Relaxed structures from a DFT study of these cases:
- the reaction Y(tfac)* + Htfac(g) → Y(tfac)2* + H* (on O) (tfac = trifluoroacetylacetonate) at a top Y atom (originally bonded to 5 O) on bare bixbyite Y2O3(111)
- a top Y atom (originally bonded to 5 O) carrying 1 tfac (the surface has 1 H on its O atoms; tfac = trifluoroacetylacetonate) on bare bixbyite Y2O3(111)
- a top Y atom (originally bonded to 5 O) carrying 2 tfac (the surface has 2 H on its O atoms; tfac = trifluoroacetylacetonate) on bare bixbyite Y2O3(111)

They can include metastable forms and reference structures, such as a clean host or a free molecule. Learned potentials proposed many of the starting structures, and made any amorphous part.

A slab (C10F6H10O76Y48), relaxed in r2SCAN+rVV10 with the first 40 atoms held:
150
Lattice="14.9658 0 0 -7.4829 12.9608 0 0 0 27.5" pbc="T T F"
O -0.028 6.558 6
O -1.793 9.699 6
O 1.81 9.658 6
O 3.585 6.307 6.317
O -3.818 6.697 6.316
O 0.222 12.912 6.317
O 9.199 3.11 6.449
O 7.665 6.412 6.45
O 10.955 0.029 6.457
O 5.573 3.434 6.451
O 2.027 3.454 6.459
O 9.457 9.473 6.458
Y -0.003 8.639 6.75
Y 7.278 2.026 6.811
Y 9.565 5.29 6.811
Y 5.596 5.64 6.811
Y -1.866 5.791 6.893
Y 3.394 8.45 6.894
Y -1.538 11.675 6.894
Y 11.103 2.109 7.04
Y 3.754 2.286 7.041
Y 1.62 5.534 7.039
Y 7.582 8.562 7.041
Y -3.504 8.785 7.039
Y 1.873 11.597 7.039
Y 0.318 2.337 7.259
Y -5.621 11.512 7.259
Y 5.294 12.068 7.259
O 1.976 0.774 7.368
O 13.301 1.325 7.368
O 7.161 10.857 7.368
O 5.379 0.816 7.641
O 11.563 4.25 7.64
O 5.496 7.889 7.642
O -0.355 4.382 7.806
O 3.86 10.463 7.805
O -3.515 11.071 7.805
O -1.696 7.598 8.076
O 1.743 7.694 8.076
O -0.058 10.624 8.076
O 7.539 2.297 8.976
O 5.676 5.272 8.974
O 9.212 5.389 8.977
O 11.01 1.897 9.208
O 3.61 2.483 9.208
O 7.829 8.583 9.198
O 1.981 5.127 9.365
O -4.041 8.671 9.351
O -5.801 11.649 9.442
O 2.051 12.131 9.353
O 5.52 12.146 9.444
O 0.257 2.089 9.457
Y 2.137 0.882 9.814
Y 5.592 1.352 9.837
Y 10.992 4.163 9.82
Y 5.854 7.43 9.793
Y 7.181 10.661 9.803
Y 13.091 1.374 9.896
Y -0.01 4.319 10.007
Y -3.73 10.806 10.015
Y 3.734 10.794 10.009
Y 7.473 4.315 10.065
Y 9.109 1.201 10.194
Y 3.946 4.474 10.218
Y 1.813 7.253 10.205
Y 9.393 7.296 10.2
Y -2.137 7.77 10.193
Y 0.32 10.929 10.209
O -0.305 6.517 10.605
O 2.005 9.464 10.631
O -1.688 9.954 10.592
O 12.944 3.469 10.716
O 5.469 9.442 10.664
O -3.452 12.958 10.691
O 7.173 0.058 10.827
O 11.355 6.166 10.797
O 3.938 6.744 10.777
O 5.705 3.26 11.037
O 7.436 6.396 11.006
O 9.28 3.344 11.055
O 1.65 1.045 11.947
O 7.497 11.009 11.959
O 13.025 0.891 12.115
O 0.314 4.238 12.242
O -3.96 10.554 12.244
O 3.75 11.142 12.222
O 9.566 0.817 12.317
O 3.347 4.382 12.397
O 9.59 7.873 12.363
O 0.312 10.732 12.607
O 1.638 7.34 12.662
O -1.969 7.868 12.669
Y -0.332 6.315 12.78
Y -1.842 10.092 12.773
Y 3.821 6.519 12.94
Y 2.207 9.563 12.87
Y 5.626 9.9 12.883
Y 7.45 0.042 13.027
Y -1.58 3.112 12.95
Y 11.198 6.38 12.976
Y -3.951 12.823 12.991
Y 1.869 2.855 13.146
Y 9.029 9.947 13.123
Y 0.033 0.045 13.182
Y 7.705 6.635 13.181
Y 11.303 0.049 13.322
O 7.203 2.2 13.303
Y 9.207 2.975 13.302
Y 5.363 3.379 13.287
O 9.389 5.187 13.312
O 5.766 5.616 13.319
O 4.068 8.576 13.523
O -2.06 5.15 13.558
O -1.944 12.14 13.584
O 3.773 1.93 13.712
O 7.277 8.726 13.734
O 0.011 2.064 14.03
O 11.405 2.353 14.031
O -5.729 11.938 14.015
O 5.711 11.865 14.279
O 2.602 11.168 14.713
H 11.359 2.699 14.931
O 9.177 0.762 14.973
H 5.827 11.648 15.209
F 1.447 8.816 15.332
F 10.221 6.832 15.516
O 8.956 3.707 15.601
O 5.964 3.942 15.572
H 5.267 7.029 15.814
C 1.993 11.057 15.824
C 8.764 4.897 15.924
C 6.25 5.104 15.927
H 4.175 5.619 16.034
C 8.635 0.384 16.051
H 7.145 1.91 16.097
C 7.579 5.62 16.065
F 11.148 4.976 16.154
C 10.044 5.699 16.302
C 5.139 6.059 16.302
C 1.952 9.615 16.339
H 7.667 6.633 16.445
F 3.168 9.147 16.62
C 1.341 12.025 16.551
C 7.728 1.306 16.794
H 8.342 2.018 17.353
H 5.142 6.23 17.382
F 1.173 9.416 17.402
H 7.086 0.767 17.489
H 0.854 11.744 17.472
F 10.007 6.15 17.561

A slab (C10F6H10O76Y48), relaxed in r2SCAN+rVV10 with the first 40 atoms held:
150
Lattice="14.9658 0 0 -7.4829 12.9608 0 0 0 27.5" pbc="T T F"
O -0.028 6.558 6
O -1.793 9.699 6
O 1.81 9.658 6
O 3.585 6.307 6.317
O -3.818 6.697 6.316
O 0.222 12.912 6.317
O 9.199 3.11 6.449
O 7.665 6.412 6.45
O 10.955 0.029 6.457
O 5.573 3.434 6.451
O 2.027 3.454 6.459
O 9.457 9.473 6.458
Y -0.003 8.639 6.75
Y 7.278 2.026 6.811
Y 9.565 5.29 6.811
Y 5.596 5.64 6.811
Y -1.866 5.791 6.893
Y 3.394 8.45 6.894
Y -1.538 11.675 6.894
Y 11.103 2.109 7.04
Y 3.754 2.286 7.041
Y 1.62 5.534 7.039
Y 7.582 8.562 7.041
Y -3.504 8.785 7.039
Y 1.873 11.597 7.039
Y 0.318 2.337 7.259
Y -5.621 11.512 7.259
Y 5.294 12.068 7.259
O 1.976 0.774 7.368
O 13.301 1.325 7.368
O 7.161 10.857 7.368
O 5.379 0.816 7.641
O 11.563 4.25 7.64
O 5.496 7.889 7.642
O -0.355 4.382 7.806
O 3.86 10.463 7.805
O -3.515 11.071 7.805
O -1.696 7.598 8.076
O 1.743 7.694 8.076
O -0.058 10.624 8.076
O 7.557 2.279 8.982
O 5.679 5.267 8.973
O 9.213 5.386 8.976
O 11.004 1.892 9.218
O 3.616 2.485 9.209
O 7.827 8.583 9.199
O -4.045 8.666 9.346
O 1.993 5.124 9.363
O -5.806 11.651 9.44
O 2.048 12.139 9.37
O 5.521 12.149 9.443
O 0.259 2.092 9.454
Y 2.137 0.883 9.81
Y 5.591 1.349 9.833
Y 10.997 4.163 9.813
Y 5.855 7.432 9.792
Y 7.179 10.662 9.804
Y 13.096 1.376 9.895
Y -0.002 4.324 10.002
Y 7.47 4.314 10.048
Y -3.735 10.802 10.014
Y 3.734 10.804 10.016
Y 9.108 1.188 10.239
Y 3.954 4.468 10.229
Y 1.823 7.248 10.202
Y 9.393 7.296 10.204
Y -2.138 7.77 10.192
Y 0.309 10.924 10.213
O -0.299 6.522 10.596
O 2.006 9.465 10.611
O -1.701 9.953 10.589
O 12.951 3.478 10.703
O 5.462 9.443 10.667
O -3.455 12.957 10.681
O 7.168 0.063 10.828
O 11.351 6.162 10.799
O 3.95 6.738 10.779
O 9.278 3.337 11.048
O 7.435 6.391 11.004
O 5.725 3.251 11.052
O 1.645 1.051 11.942
O 7.489 11.012 11.959
O 13.038 0.897 12.11
O 0.331 4.251 12.233
O -3.98 10.549 12.235
O 3.746 11.155 12.243
O 9.517 0.796 12.449
O 3.359 4.38 12.404
O 9.589 7.879 12.364
O 1.657 7.327 12.638
O 0.283 10.723 12.58
O -1.971 7.866 12.652
Y -0.321 6.329 12.773
Y 2.203 9.55 12.843
Y -1.862 10.085 12.781
Y -1.564 3.135 12.934
Y 3.832 6.516 12.942
Y 5.618 9.905 12.888
Y 7.386 0.033 13.028
Y 11.209 6.389 12.978
Y -3.975 12.822 12.978
Y 1.875 2.86 13.146
Y 9.019 9.95 13.125
Y 0.031 0.053 13.181
Y 7.7 6.643 13.181
Y 9.207 3.027 13.255
Y 5.375 3.367 13.313
O 9.387 5.213 13.306
O 5.775 5.607 13.329
Y 11.342 0.071 13.371
O 7.223 2.18 13.378
O 4.059 8.578 13.532
O -2.038 5.172 13.555
O -1.991 12.137 13.559
O 3.774 1.926 13.703
O 7.267 8.727 13.735
O 11.392 2.453 13.898
O 0.013 2.074 14.027
O -5.741 11.939 14.015
O 5.721 11.858 14.286
O 2.329 11.065 14.69
H 11.353 2.63 14.847
F 0.875 8.925 15
H 5.823 11.675 15.224
C 1.297 11.256 15.393
F -0.865 10.136 15.461
O 10.377 0.644 15.563
O 8.872 3.645 15.552
O 5.905 3.943 15.592
F 10.223 6.749 15.559
C 0.454 10.002 15.725
H 5.268 7.033 15.849
C 8.721 4.833 15.909
C 6.217 5.094 15.954
C 0.894 12.425 16.008
F 11.11 4.842 16.099
H 4.155 5.645 16.094
C 7.558 5.582 16.081
C 9.334 0.512 16.235
C 10.028 5.587 16.294
C 5.129 6.069 16.344
H 7.675 6.586 16.477
H -0.006 12.411 16.608
F 0.563 9.662 17.008
H 8.136 1.949 17.238
C 9.069 1.407 17.408
H 5.154 6.246 17.423
H 9.878 2.12 17.533
F 10.02 5.98 17.575
H 8.947 0.805 18.311

A slab (C10F6H10O76Y48), relaxed in r2SCAN+rVV10 with the first 40 atoms held:
150
Lattice="14.9658 0 0 -7.4829 12.9608 0 0 0 27.5" pbc="T T F"
O -0.028 6.558 6
O -1.793 9.699 6
O 1.81 9.658 6
O 3.585 6.307 6.317
O -3.818 6.697 6.316
O 0.222 12.912 6.317
O 9.199 3.11 6.449
O 7.665 6.412 6.45
O 10.955 0.029 6.457
O 5.573 3.434 6.451
O 2.027 3.454 6.459
O 9.457 9.473 6.458
Y -0.003 8.639 6.75
Y 7.278 2.026 6.811
Y 9.565 5.29 6.811
Y 5.596 5.64 6.811
Y -1.866 5.791 6.893
Y 3.394 8.45 6.894
Y -1.538 11.675 6.894
Y 11.103 2.109 7.04
Y 3.754 2.286 7.041
Y 1.62 5.534 7.039
Y 7.582 8.562 7.041
Y -3.504 8.785 7.039
Y 1.873 11.597 7.039
Y 0.318 2.337 7.259
Y -5.621 11.512 7.259
Y 5.294 12.068 7.259
O 1.976 0.774 7.368
O 13.301 1.325 7.368
O 7.161 10.857 7.368
O 5.379 0.816 7.641
O 11.563 4.25 7.64
O 5.496 7.889 7.642
O -0.355 4.382 7.806
O 3.86 10.463 7.805
O -3.515 11.071 7.805
O -1.696 7.598 8.076
O 1.743 7.694 8.076
O -0.058 10.624 8.076
O 7.557 2.28 8.982
O 5.679 5.266 8.973
O 9.213 5.386 8.977
O 11.004 1.892 9.218
O 3.616 2.485 9.209
O 7.827 8.583 9.2
O -4.045 8.667 9.346
O 1.994 5.123 9.363
O -5.806 11.651 9.441
O 2.048 12.138 9.37
O 5.52 12.149 9.443
O 0.259 2.092 9.454
Y 2.137 0.883 9.81
Y 5.591 1.349 9.833
Y 10.997 4.164 9.813
Y 5.854 7.433 9.792
Y 7.179 10.662 9.804
Y 13.095 1.376 9.896
Y -0.002 4.323 10.002
Y 7.47 4.315 10.049
Y -3.735 10.802 10.014
Y 3.734 10.805 10.017
Y 9.108 1.188 10.238
Y 3.955 4.468 10.23
Y 1.824 7.247 10.202
Y 9.393 7.296 10.203
Y -2.138 7.771 10.192
Y 0.309 10.923 10.213
O -0.299 6.522 10.595
O 2.007 9.465 10.611
O -1.701 9.953 10.589
O 12.95 3.477 10.704
O 5.462 9.444 10.668
O -3.455 12.958 10.681
O 7.168 0.063 10.828
O 11.352 6.163 10.798
O 3.951 6.737 10.78
O 9.278 3.336 11.049
O 7.434 6.391 11.004
O 5.727 3.25 11.054
O 1.645 1.051 11.942
O 7.488 11.013 11.959
O 13.038 0.897 12.111
O 0.331 4.251 12.233
O -3.98 10.55 12.235
O 3.744 11.155 12.245
O 9.518 0.796 12.446
O 3.361 4.38 12.405
O 9.589 7.881 12.362
O 1.658 7.326 12.636
O 0.283 10.723 12.58
O -1.971 7.866 12.652
Y -0.322 6.328 12.772
Y 2.203 9.549 12.842
Y -1.862 10.086 12.782
Y -1.564 3.135 12.935
Y 3.834 6.516 12.942
Y 5.618 9.906 12.889
Y 7.387 0.032 13.027
Y 11.208 6.39 12.977
Y -3.975 12.822 12.978
Y 1.875 2.86 13.146
Y 9.018 9.951 13.124
Y 0.03 0.053 13.181
Y 7.7 6.644 13.179
Y 9.209 3.027 13.255
Y 5.377 3.366 13.315
O 9.386 5.214 13.302
O 5.776 5.607 13.334
Y 11.339 0.072 13.371
O 7.226 2.18 13.383
O 4.059 8.578 13.533
O -2.041 5.171 13.552
O -1.991 12.137 13.559
O 3.774 1.926 13.705
O 7.267 8.728 13.736
O 11.395 2.451 13.903
O 0.013 2.074 14.027
O -5.741 11.94 14.016
O 5.719 11.859 14.287
O 2.323 11.058 14.696
H 11.35 2.634 14.85
F 0.868 8.916 14.989
H 5.825 11.673 15.224
C 1.28 11.247 15.383
F 10.242 6.753 15.543
F -0.877 10.118 15.457
O 10.337 0.65 15.555
O 8.892 3.657 15.551
O 5.926 3.939 15.596
C 0.443 9.989 15.716
H 5.276 7.028 15.847
C 8.736 4.843 15.91
C 6.232 5.092 15.955
C 0.86 12.417 15.984
F 11.123 4.852 16.117
H 4.167 5.635 16.093
C 7.571 5.587 16.083
C 9.29 0.512 16.218
C 10.041 5.601 16.294
C 5.139 6.063 16.344
H 7.684 6.592 16.477
H -0.048 12.401 16.574
F 0.558 9.648 16.999
H 8.099 1.986 17.165
C 9.002 1.409 17.384
H 5.163 6.241 17.422
H 9.827 2.096 17.549
F 10.026 6.015 17.568
H 8.811 0.812 18.278

A slab (C10F6H10O76Y48), relaxed in r2SCAN+rVV10 with the first 40 atoms held:
150
Lattice="14.9658 0 0 -7.4829 12.9608 0 0 0 27.5" pbc="T T F"
O -0.028 6.558 6
O -1.793 9.699 6
O 1.81 9.658 6
O 3.585 6.307 6.317
O -3.818 6.697 6.316
O 0.222 12.912 6.317
O 9.199 3.11 6.449
O 7.665 6.412 6.45
O 10.955 0.029 6.457
O 5.573 3.434 6.451
O 2.027 3.454 6.459
O 9.457 9.473 6.458
Y -0.003 8.639 6.75
Y 7.278 2.026 6.811
Y 9.565 5.29 6.811
Y 5.596 5.64 6.811
Y -1.866 5.791 6.893
Y 3.394 8.45 6.894
Y -1.538 11.675 6.894
Y 11.103 2.109 7.04
Y 3.754 2.286 7.041
Y 1.62 5.534 7.039
Y 7.582 8.562 7.041
Y -3.504 8.785 7.039
Y 1.873 11.597 7.039
Y 0.318 2.337 7.259
Y -5.621 11.512 7.259
Y 5.294 12.068 7.259
O 1.976 0.774 7.368
O 13.301 1.325 7.368
O 7.161 10.857 7.368
O 5.379 0.816 7.641
O 11.563 4.25 7.64
O 5.496 7.889 7.642
O -0.355 4.382 7.806
O 3.86 10.463 7.805
O -3.515 11.071 7.805
O -1.696 7.598 8.076
O 1.743 7.694 8.076
O -0.058 10.624 8.076
O 7.556 2.28 8.982
O 5.679 5.266 8.973
O 9.213 5.386 8.976
O 11.004 1.892 9.218
O 3.616 2.484 9.209
O 7.827 8.583 9.2
O -4.045 8.667 9.346
O 1.994 5.123 9.364
O -5.806 11.651 9.441
O 2.048 12.138 9.37
O 5.52 12.149 9.444
O 0.259 2.092 9.455
Y 2.137 0.882 9.81
Y 5.591 1.349 9.833
Y 10.997 4.164 9.813
Y 5.854 7.433 9.792
Y 7.179 10.662 9.804
Y 13.095 1.375 9.897
Y -0.002 4.323 10.003
Y 7.47 4.315 10.048
Y -3.735 10.802 10.014
Y 3.734 10.805 10.017
Y 9.108 1.188 10.237
Y 3.955 4.467 10.23
Y 1.824 7.247 10.202
Y 9.393 7.296 10.203
Y -2.138 7.771 10.192
Y 0.309 10.923 10.213
O -0.299 6.521 10.595
O 2.007 9.464 10.612
O -1.701 9.953 10.589
O 12.951 3.477 10.704
O 5.461 9.444 10.668
O -3.456 12.958 10.681
O 7.168 0.064 10.828
O 11.351 6.163 10.797
O 3.951 6.737 10.78
O 9.278 3.336 11.048
O 7.433 6.391 11.004
O 5.727 3.249 11.054
O 1.645 1.051 11.942
O 7.488 11.013 11.959
O 13.037 0.897 12.112
O 0.331 4.251 12.233
O -3.981 10.55 12.235
O 3.743 11.155 12.247
O 9.518 0.796 12.445
O 3.361 4.38 12.405
O 9.588 7.881 12.362
O 1.658 7.325 12.635
O 0.282 10.723 12.58
O -1.97 7.866 12.652
Y -0.322 6.328 12.772
Y 2.203 9.548 12.843
Y -1.863 10.085 12.781
Y -1.565 3.134 12.935
Y 3.834 6.515 12.942
Y 5.617 9.906 12.889
Y 7.387 0.032 13.028
Y 11.207 6.39 12.976
Y -3.975 12.822 12.978
Y 1.875 2.86 13.146
Y 9.018 9.951 13.124
Y 0.029 0.053 13.181
Y 7.7 6.644 13.179
Y 9.21 3.027 13.255
Y 5.377 3.366 13.315
O 9.386 5.215 13.3
O 5.776 5.606 13.335
Y 11.338 0.072 13.373
O 7.227 2.18 13.385
O 4.06 8.577 13.532
O -2.042 5.17 13.55
O -1.991 12.137 13.56
O 3.774 1.926 13.705
O 7.267 8.728 13.736
O 11.396 2.449 13.905
O 0.013 2.074 14.027
O -5.742 11.94 14.016
O 5.718 11.859 14.288
O 2.322 11.053 14.701
H 11.349 2.636 14.851
F 0.866 8.908 14.985
H 5.827 11.672 15.225
C 1.271 11.242 15.375
O 10.314 0.654 15.549
O 8.898 3.662 15.549
F 10.246 6.757 15.541
F -0.882 10.105 15.454
O 5.932 3.939 15.596
C 0.439 9.982 15.711
C 8.74 4.848 15.91
H 5.277 7.027 15.85
C 6.235 5.093 15.955
C 0.838 12.415 15.963
F 11.126 4.858 16.12
H 4.17 5.633 16.093
C 7.573 5.59 16.082
C 9.262 0.513 16.203
C 10.044 5.607 16.295
C 5.142 6.061 16.344
H 7.684 6.595 16.478
H -0.075 12.395 16.545
F 0.559 9.644 16.994
H 8.057 1.983 17.135
C 8.959 1.41 17.365
H 5.165 6.237 17.424
H 9.78 2.101 17.537
F 10.026 6.024 17.567
H 8.762 0.815 18.258
